Relaxed structures: P-6m2 MoC(10-11) on P2/c LuTaO4(010)

7 cells of MoC(10-11) on 3 of LuTaO4(010), with [10-1-2] along [10-1]; the film is strained by +2.2% and −1.2% in the plane and −0.2% along its normal. The learned potential PET-MAD placed the film on the substrate, for up to three pairs of terminations. DFT then relaxed up to 6 Å on each side of the interface, with the rest of the substrate held and the rest of the film rigid, and the same atoms of each slab alone.

The interface (49 C, 24 Lu, 49 Mo, 96 O and 24 Ta atoms), relaxed in r2SCAN+rVV10:
242
Lattice="5.5489 5.1611 0 -9.5132 5.1611 0 0 0 48" pbc="T T F"
O -3.373 2.394 6.962
O 1.648 2.394 6.962
O -5.878 5.354 6.962
O -0.857 5.354 6.962
O 4.164 5.354 6.962
O -2.845 7.555 6.962
Lu -4.628 3.873 7.924
Lu 0.392 3.873 7.924
Lu -4.1 9.034 7.924
Ta -2.382 1.291 8.049
Ta -6.874 6.453 8.049
Ta -1.853 6.453 8.049
O -1.046 2.532 8.813
O -8.206 5.209 8.811
O -3.185 5.209 8.811
O 1.836 5.209 8.811
O -5.539 7.693 8.813
O -0.518 7.693 8.813
O -3.424 2.609 9.626
O 1.597 2.609 9.626
O -5.827 5.131 9.627
O -0.807 5.131 9.627
O 4.214 5.131 9.627
O -2.896 7.77 9.626
Ta -2.115 3.87 10.317
Ta 2.906 3.87 10.317
Ta -1.587 9.031 10.317
Lu 0.132 1.291 10.677
Lu -4.361 6.452 10.677
Lu 0.66 6.452 10.677
O -0.947 3.035 11.498
O -8.304 4.706 11.496
O -3.283 4.706 11.496
O 1.737 4.706 11.496
O -5.44 8.196 11.498
O -0.419 8.196 11.498
O -3.569 2.11 12.385
O 1.452 2.11 12.385
O -5.68 5.631 12.385
O -0.659 5.631 12.385
O 4.361 5.631 12.385
O -3.041 7.271 12.385
Lu -4.625 3.871 13.196
Lu 0.396 3.871 13.196
Lu -4.096 9.032 13.196
Ta -2.378 1.29 13.574
Ta -6.871 6.451 13.574
Ta -1.85 6.451 13.574
O -1.067 2.581 14.285
O -8.182 5.16 14.285
O -3.161 5.16 14.285
O 1.859 5.16 14.285
O -5.56 7.742 14.285
O -0.539 7.742 14.285
O -3.425 2.58 15.002
O 1.595 2.58 15.002
O -5.824 5.162 15.002
O -0.803 5.162 15.002
O 4.218 5.162 15.002
O -2.897 7.741 15.002
Ta -7.135 3.871 15.713
Ta -2.114 3.871 15.713
Ta 2.907 3.871 15.713
Lu 0.132 1.29 16.091
Lu -4.36 6.451 16.091
Lu 0.66 6.451 16.091
O -0.923 3.051 16.902
O -8.326 4.691 16.902
O -3.305 4.691 16.902
O 1.716 4.691 16.902
O -5.416 8.212 16.902
O -0.395 8.212 16.902
O -3.569 2.11 17.758
O 1.452 2.11 17.758
O -5.68 5.631 17.758
O -0.659 5.631 17.758
O 4.361 5.631 17.758
O -3.041 7.271 17.758
Lu -4.625 3.871 18.569
Lu 0.396 3.871 18.569
Lu -4.096 9.032 18.569
Ta -2.378 1.29 18.947
Ta -6.871 6.451 18.947
Ta -1.85 6.451 18.947
O -1.067 2.581 19.658
O -8.182 5.16 19.658
O -3.161 5.16 19.658
O 1.859 5.16 19.658
O -5.56 7.742 19.658
O -0.539 7.742 19.658
O -3.425 2.58 20.375
O 1.595 2.58 20.375
O -5.824 5.162 20.375
O -0.803 5.162 20.375
O 4.218 5.162 20.375
O -2.897 7.741 20.375
Ta -7.135 3.871 21.086
Ta -2.114 3.871 21.086
Ta 2.907 3.871 21.086
Lu 0.132 1.29 21.464
Lu -4.36 6.451 21.464
Lu 0.66 6.451 21.464
O -0.923 3.051 22.275
O -8.326 4.691 22.275
O -3.305 4.691 22.275
O 1.716 4.691 22.275
O -5.416 8.212 22.275
O -0.395 8.212 22.275
O 1.447 2.122 23.124
O -5.682 5.617 23.107
O 4.358 5.652 23.124
O -3.56 2.135 23.159
O -0.678 5.605 23.155
O -3.045 7.254 23.158
Lu -4.107 9.036 23.928
Lu -4.61 3.881 23.951
Lu 0.376 3.865 23.951
Ta -2.347 1.329 24.326
Ta -6.875 6.436 24.275
Ta -1.874 6.411 24.339
O -8.145 5.126 24.97
O 1.847 5.196 24.978
O -5.586 7.73 24.976
O -0.519 7.695 24.985
O -1.078 2.603 25.075
O -3.134 5.122 25.079
O -5.735 5.121 25.731
O 4.268 5.147 25.699
O 1.532 2.57 25.773
O -2.929 7.732 25.785
O -3.43 2.605 25.885
O -0.762 5.119 25.861
Ta 2.856 3.911 26.354
Ta -1.518 8.983 26.382
Ta -2.098 3.874 26.614
Lu 0.152 1.219 26.766
Lu 0.676 6.442 26.772
Lu -4.409 6.502 26.773
O -5.54 8.194 27.534
O -7.993 4.911 27.553
O 2.021 4.977 27.623
O -0.523 8.034 27.633
O -1.001 2.822 27.814
O -3.012 5.081 27.822
Mo -1.73 4.155 29.605
Mo 0.075 7.748 29.647
Mo -5.515 8.429 29.644
Mo 0.104 1.992 29.7
Mo -7.478 4.963 29.651
Mo 1.935 5.629 29.652
Mo -3.639 6.266 29.705
C 4.12 5.555 29.832
C -3.373 2.617 29.902
C -5.33 4.83 29.88
C -7.252 7.044 29.947
C 0.372 4.131 29.98
C -1.506 6.301 29.96
C -3.465 8.465 29.953
Mo -2.046 1.86 31.444
Mo -3.969 4.056 31.444
Mo -4.079 9.959 31.447
Mo 1.711 3.341 31.467
Mo -0.22 5.547 31.483
Mo -5.895 6.286 31.468
Mo -2.142 7.765 31.466
C 0.127 1.844 31.776
C -1.816 4.059 31.755
C -7.473 4.821 31.772
C 1.943 5.554 31.777
C -3.738 6.288 31.786
C 0.015 7.762 31.779
C -5.646 8.492 31.776
Mo -0.489 3.295 33.34
Mo -6.147 4.035 33.344
Mo 3.252 4.779 33.342
Mo -2.418 5.509 33.34
Mo -8.074 6.243 33.348
Mo 1.327 6.987 33.353
Mo -4.339 7.728 33.351
C -2.078 1.811 33.643
C 1.66 3.287 33.646
C -4.002 4.022 33.643
C -0.267 5.491 33.648
C -5.93 6.233 33.647
C -2.192 7.709 33.649
C -4.115 9.92 33.644
Mo -0.75 1.048 35.212
Mo -2.675 3.26 35.212
Mo 1.062 4.734 35.212
Mo -4.6 5.471 35.212
Mo -0.863 6.946 35.212
Mo -6.526 7.683 35.212
Mo -2.789 9.158 35.212
C -0.527 3.252 35.525
C -6.19 3.99 35.525
C 3.21 4.727 35.525
C -2.453 5.464 35.525
C -8.115 6.201 35.525
C 1.285 6.939 35.525
C -4.378 7.676 35.525
Mo 0.777 2.476 37.075
Mo -4.886 3.213 37.075
Mo -1.148 4.688 37.075
Mo -6.811 5.425 37.075
Mo 2.589 6.162 37.075
Mo -3.074 6.9 37.075
Mo -4.999 9.112 37.075
C -0.825 0.982 37.384
C -2.751 3.194 37.384
C 0.986 4.668 37.384
C -4.676 5.406 37.384
C -0.939 6.88 37.384
C -6.601 7.618 37.384
C -2.864 9.092 37.384
Mo -1.428 2.432 38.962
Mo 2.309 3.907 38.962
Mo -3.353 4.644 38.962
Mo -9.016 5.381 38.962
Mo 0.384 6.118 38.962
Mo -5.279 6.856 38.962
Mo -1.541 8.33 38.962
C 0.724 2.431 39.24
C -4.939 3.168 39.24
C -1.202 4.643 39.24
C -6.864 5.38 39.24
C 2.535 6.117 39.24
C -3.127 6.855 39.24
C -5.052 9.067 39.24
Mo -3.597 2.442 40.802
Mo 0.14 3.917 40.802
Mo -5.522 4.654 40.802
Mo 3.877 5.391 40.802
Mo -1.785 6.129 40.802
Mo -7.448 6.866 40.802
Mo -3.711 8.341 40.802
C -1.51 2.364 41.043
C 2.228 3.839 41.043
C -3.435 4.576 41.043
C -9.098 5.314 41.043
C 0.302 6.051 41.043
C -5.36 6.788 41.043
C -1.623 8.263 41.043

The strained slab of P-6m2 MoC(10-11) alone (49 C and 49 Mo atoms), relaxed in r2SCAN+rVV10:
98
Lattice="5.5489 5.1611 0 -9.5132 5.1611 0 0 0 25.6" pbc="T T F"
Mo 0.119 1.911 7.099
Mo -1.806 4.123 7.099
Mo -7.469 4.86 7.099
Mo 1.931 5.597 7.099
Mo -3.732 6.335 7.099
Mo 0.006 7.809 7.099
Mo -5.657 8.547 7.099
C -3.426 2.602 7.327
C 0.311 4.077 7.327
C -5.352 4.814 7.327
C 4.048 5.551 7.327
C -1.615 6.289 7.327
C -7.277 7.026 7.327
C -3.54 8.501 7.327
Mo -2.084 1.859 8.887
Mo 1.653 3.334 8.887
Mo -4.009 4.071 8.887
Mo -0.272 5.546 8.887
Mo -5.934 6.283 8.887
Mo -2.197 7.758 8.887
Mo -4.123 9.97 8.887
C 0.072 1.853 9.17
C -1.854 4.065 9.17
C -7.516 4.802 9.17
C 1.883 5.54 9.171
C -3.779 6.277 9.17
C -0.042 7.751 9.171
C -5.704 8.489 9.171
Mo -0.532 3.306 10.757
Mo -6.195 4.043 10.757
Mo 3.205 4.78 10.757
Mo -2.458 5.518 10.757
Mo -8.12 6.255 10.757
Mo 1.279 6.992 10.757
Mo -4.383 7.73 10.757
C -2.124 1.816 11.061
C 1.613 3.291 11.061
C -4.049 4.028 11.061
C -0.312 5.503 11.061
C -5.975 6.24 11.061
C -2.238 7.715 11.061
C -4.163 9.927 11.061
Mo -0.796 1.056 12.625
Mo -2.722 3.268 12.625
Mo 1.015 4.742 12.625
Mo -4.647 5.48 12.625
Mo -0.91 6.954 12.625
Mo -6.573 7.692 12.625
Mo -2.835 9.166 12.625
C -0.574 3.26 12.938
C -6.237 3.998 12.938
C 3.163 4.735 12.938
C -2.499 5.472 12.938
C -8.162 6.21 12.938
C 1.238 6.947 12.938
C -4.425 7.684 12.938
Mo 0.73 2.484 14.489
Mo -4.932 3.221 14.489
Mo -1.195 4.696 14.489
Mo -6.858 5.433 14.489
Mo 2.542 6.171 14.489
Mo -3.121 6.908 14.489
Mo -5.046 9.12 14.489
C -0.872 0.99 14.797
C -2.798 3.202 14.797
C 0.939 4.677 14.797
C -4.723 5.414 14.797
C -0.986 6.888 14.797
C -6.648 7.626 14.797
C -2.911 9.1 14.797
Mo -1.474 2.44 16.375
Mo 2.263 3.915 16.375
Mo -3.4 4.652 16.375
Mo -9.062 5.389 16.375
Mo 0.337 6.127 16.375
Mo -5.325 6.864 16.375
Mo -1.588 8.339 16.375
C 0.677 2.439 16.653
C -4.986 3.176 16.653
C -1.249 4.651 16.653
C -6.911 5.388 16.653
C 2.489 6.126 16.653
C -3.174 6.863 16.653
C -5.099 9.075 16.653
Mo -3.644 2.45 18.215
Mo 0.093 3.925 18.215
Mo -5.569 4.662 18.215
Mo 3.83 5.399 18.215
Mo -1.832 6.137 18.215
Mo -7.495 6.874 18.215
Mo -3.758 8.349 18.215
C -1.556 2.373 18.457
C 2.181 3.847 18.457
C -3.482 4.585 18.457
C -9.144 5.322 18.457
C 0.255 6.059 18.457
C -5.407 6.796 18.457
C -1.67 8.271 18.457
